Relaxed surfaces of CuAgPd2 (R-3m)

Miller indices refer to the conventional cell with roughly a = 2.8 Å, c = 26.7 Å. A slab's termination, or an adsorbate's site, needn't be the most stable one. Unless it was free, the lattice is the bulk crystal's, which may come from another functional.

A (0001) slab (1 Ag, 1 Cu and 2 Pd atoms), relaxed in r2SCAN with the first 2 atoms held:
4
Lattice="2.7751 0 0 -1.3875 2.4033 0 0 0 20.8521" pbc="T T F"
Pd 0 0 5.961
Cu 0 1.602 8.001
Pd 1.388 0.801 10.056
Ag 0 0 12.398

A (0001) slab with O added as an adsorbate (4 Ag, 4 Cu, 1 O and 8 Pd atoms), relaxed in r2SCAN with the first 8 atoms held:
17
Lattice="5.5502 0 0 -2.7751 4.8066 0 0 0 20.8521" pbc="T T F"
Ag 0 0 5.958
Ag 2.775 0 5.958
Ag -1.388 2.403 5.958
Ag 1.388 2.403 5.958
Pd 1.388 0.801 8.3
Pd 4.163 0.801 8.3
Pd 0 3.204 8.3
Pd 2.775 3.204 8.3
Cu 1.388 4.006 10.344
Cu -0.015 1.611 10.357
Cu 2.79 1.611 10.357
Cu -1.388 3.989 10.357
Pd -1.388 2.403 12.406
Pd 1.388 2.468 12.411
Pd 0.056 4.774 12.411
Pd 2.719 4.774 12.411
O 1.388 0.801 13.491

A (0001) slab with O added as an adsorbate (4 Ag, 4 Cu, 1 O and 8 Pd atoms), relaxed in r2SCAN with the first 8 atoms held:
17
Lattice="5.5502 0 0 -2.7751 4.8066 0 0 0 20.8521" pbc="T T F"
Ag 0 0 5.958
Ag 2.775 0 5.958
Ag -1.388 2.403 5.958
Ag 1.388 2.403 5.958
Pd 1.388 0.801 8.3
Pd 4.163 0.801 8.3
Pd 0 3.204 8.3
Pd 2.775 3.204 8.3
Cu 0 1.602 10.362
Cu 2.775 1.635 10.356
Cu -1.416 3.989 10.356
Cu 1.416 3.989 10.356
Pd 2.775 0 12.364
Pd 1.443 2.435 12.449
Pd 4.107 2.435 12.449
Pd 2.775 4.743 12.449
O 0 1.602 13.527

A (0001) slab with OH added as an adsorbate (4 Ag, 4 Cu, 1 H, 1 O and 8 Pd atoms), relaxed in r2SCAN with the first 8 atoms held:
18
Lattice="5.5502 0 0 -2.7751 4.8066 0 0 0 20.8521" pbc="T T F"
Pd 0 0 5.961
Pd 2.775 0 5.961
Pd -1.388 2.403 5.961
Pd 1.388 2.403 5.961
Cu 0 1.602 8.001
Cu 2.775 1.602 8.001
Cu -1.388 4.006 8.001
Cu 1.388 4.006 8.001
Pd 1.381 0.805 10.042
Pd 4.17 0.805 10.042
Pd 0 3.196 10.042
Pd 2.775 3.204 10.103
Ag 0 4.806 12.307
Ag 1.414 2.418 12.418
Ag 4.136 2.418 12.418
Ag 2.775 4.775 12.417
O 0 1.602 14.01
H 0 1.616 14.971

A (0001) slab with OH added as an adsorbate (4 Ag, 4 Cu, 1 H, 1 O and 8 Pd atoms), relaxed in r2SCAN with the first 8 atoms held:
18
Lattice="5.5502 0 0 -2.7751 4.8066 0 0 0 20.8521" pbc="T T F"
Ag 0 0 5.958
Ag 2.775 0 5.958
Ag -1.388 2.403 5.958
Ag 1.388 2.403 5.958
Pd 1.388 0.801 8.3
Pd 4.163 0.801 8.3
Pd 0 3.204 8.3
Pd 2.775 3.204 8.3
Cu -0.004 1.604 10.352
Cu 2.779 1.604 10.351
Cu -1.388 4.001 10.351
Cu 1.388 4.005 10.36
Pd 4.162 2.403 12.378
Pd 1.387 2.453 12.39
Pd 0.042 4.782 12.387
Pd 2.732 4.782 12.39
O 1.382 0.803 13.791
H 1.34 0.82 14.75

A (0001) slab with OH added as an adsorbate (4 Ag, 4 Cu, 1 H, 1 O and 8 Pd atoms), relaxed in r2SCAN with the first 8 atoms held:
18
Lattice="5.5502 0 0 -2.7751 4.8066 0 0 0 20.8521" pbc="T T F"
Pd 0 0 5.961
Pd 2.775 0 5.961
Pd -1.388 2.403 5.961
Pd 1.388 2.403 5.961
Cu 0 1.602 8.001
Cu 2.775 1.602 8.001
Cu -1.388 4.006 8.001
Cu 1.388 4.006 8.001
Pd 1.388 0.801 10.046
Pd 4.163 0.793 10.06
Pd 0.007 3.209 10.06
Pd 2.768 3.209 10.06
Ag -1.387 2.404 12.343
Ag 1.388 2.431 12.411
Ag 0.023 4.794 12.411
Ag 2.753 4.795 12.412
O 1.385 0.806 14.024
H 1.366 0.825 14.985
